Relaxed structures from a DFT study of the recoil ejection of Cl from the surface of β-Si3N4(0001) with 6.0 NH2 and 6.0 NH per nm², then modified (added HCl: 0.7 per nm²)

They can include metastable forms, forms that only their symmetry keeps from distorting, and reference structures, such as a clean host or a free molecule. Many lattices were held, and may come from another functional. Learned potentials proposed many of the starting structures, and made any amorphous part.

A slab (1 Cl, 46 H, 69 N and 45 Si atoms), relaxed in r2SCAN with the first 60 atoms held:
161
Lattice="13.1581 0 0 -6.5791 11.3953 0 0 0 23.6" pbc="T T F"
H 10.907 0.976 2
H 6.859 1.361 2
H 1.971 1.461 2
H 4.328 4.775 2
H 0.28 5.159 2
H 8.55 5.26 2
H -2.251 8.573 2
H 6.859 8.958 2
H 1.971 9.058 2
H 4.546 1.866 2.36
H -0.657 2.727 2.36
H 9.269 3.005 2.359
H -2.033 5.664 2.36
H 5.922 6.525 2.36
H 2.689 6.803 2.359
H 4.546 9.463 2.36
H -0.657 10.323 2.36
H -3.89 10.602 2.359
N 8.772 0 3.197
Si 10.487 0.212 3.197
Si 7.731 1.379 3.197
Si 1.52 2.207 3.197
N -0.203 2.392 3.197
N 4.609 2.426 3.197
N 8.752 2.779 3.197
N 2.193 3.798 3.197
Si 3.908 4.011 3.197
Si 1.152 5.177 3.197
Si 8.099 6.006 3.197
N -1.97 6.225 3.197
N 6.376 6.191 3.197
N 2.173 6.577 3.197
N -4.386 7.597 3.197
Si -2.672 7.809 3.197
Si 7.731 8.975 3.197
Si 1.52 9.804 3.197
N -0.203 9.989 3.197
N 4.609 10.023 3.197
N -4.406 10.375 3.197
N 4.386 0 4.649
N 10.985 1.02 4.649
N 1.97 1.372 4.649
N 6.783 1.406 4.649
Si 5.059 1.591 4.649
Si -1.152 2.42 4.649
Si 9.251 3.586 4.649
N -2.193 3.799 4.649
N 4.406 4.818 4.649
N 0.203 5.205 4.649
N 8.549 5.171 4.649
Si -1.52 5.389 4.649
Si 5.427 6.218 4.649
Si 2.672 7.384 4.649
N 4.386 7.597 4.649
N -2.173 8.617 4.649
N 1.97 8.969 4.649
N 6.782 9.003 4.649
Si 5.059 9.188 4.649
Si -1.152 10.017 4.649
Si -3.908 11.183 4.649
N 8.773 0.002 6.135
Si 10.499 0.2 6.108
Si 7.741 1.398 6.104
Si 1.504 2.212 6.102
N -0.224 2.388 6.099
N 4.626 2.417 6.092
N 8.761 2.799 6.102
N 2.19 3.802 6.118
Si 3.912 4.001 6.109
Si 1.156 5.188 6.105
Si 8.085 6.008 6.105
N -1.956 6.209 6.099
N 6.358 6.183 6.1
N 2.173 6.596 6.098
N -4.385 7.597 6.12
Si -2.666 7.792 6.102
Si 7.737 8.988 6.111
Si 1.504 9.812 6.085
N -0.219 9.985 6.095
N 4.617 10.007 6.104
N -4.403 10.394 6.093
Si 5.079 1.583 7.547
Si 2.68 7.396 7.55
N 1.951 8.976 7.548
Si -1.184 10.002 7.545
Si -3.916 11.213 7.548
N 4.386 0.001 7.627
N 10.983 0.998 7.572
N 1.956 1.392 7.555
N 6.805 1.418 7.565
Si -1.163 2.406 7.567
Si 9.248 3.615 7.565
N 4.399 4.793 7.572
N 0.225 5.233 7.569
N 8.528 5.184 7.566
Si -1.499 5.392 7.569
Si 5.412 6.192 7.562
N 4.388 7.59 7.632
N -2.163 8.591 7.558
N 6.804 9.016 7.571
Si 5.089 9.174 7.563
N -2.189 3.802 7.659
N -0.152 2.415 8.945
N 4.577 2.427 8.93
N 6.412 6.217 8.944
Si 1.514 9.875 8.93
N -0.173 10.038 8.934
N 4.528 10.023 8.937
N -4.402 10.352 8.926
Si 10.496 0.214 9.043
Si 7.72 1.391 9.037
Si 1.548 2.219 9.03
N 8.757 2.738 8.951
Si 1.158 5.165 9.033
Si 8.104 6.021 9.034
N -2.008 6.261 8.952
N 2.171 6.559 8.961
Si -2.695 7.828 9.029
Si 3.92 3.994 9.06
Si 7.74 8.991 9.058
N 8.775 0.01 9.211
N 2.204 3.813 9.163
N 8.764 7.602 9.157
H 4.171 1.797 9.625
H 9.507 2.707 9.645
H -0.491 3.087 9.637
H -2.433 5.63 9.637
H -3.674 10.354 9.641
H -0.502 10.751 9.593
H 2.894 6.61 9.685
H 5.932 6.613 9.751
H 4.562 9.454 9.784
H 1.335 7.956 10.27
N 6.729 1.296 10.449
N 2.114 1.415 10.44
N 0.177 5.109 10.446
N 8.657 5.206 10.449
N -2.281 8.727 10.435
N 10.944 1.085 10.456
N 1.761 8.878 10.451
H 11.92 1.333 10.571
H 6.026 2.015 10.582
H 8.348 4.256 10.612
N 4.466 4.598 10.56
H 5.473 4.692 10.642
H -0.544 5.806 10.584
H -1.332 8.993 10.641
N 6.955 9.171 10.563
H 1.81 0.478 10.667
H 6.456 10.046 10.688
H 2.739 8.625 10.81
H 4.048 5.395 11.034
H 6.399 8.441 11
H 1.276 9.333 11.226
H 10.539 0.756 11.326
H 7.244 1.132 11.309
H 2.243 1.992 11.263
H 0.65 4.864 11.308
H 8.621 5.76 11.299
H -2.847 8.58 11.261
Cl 4.228 7.731 11.633
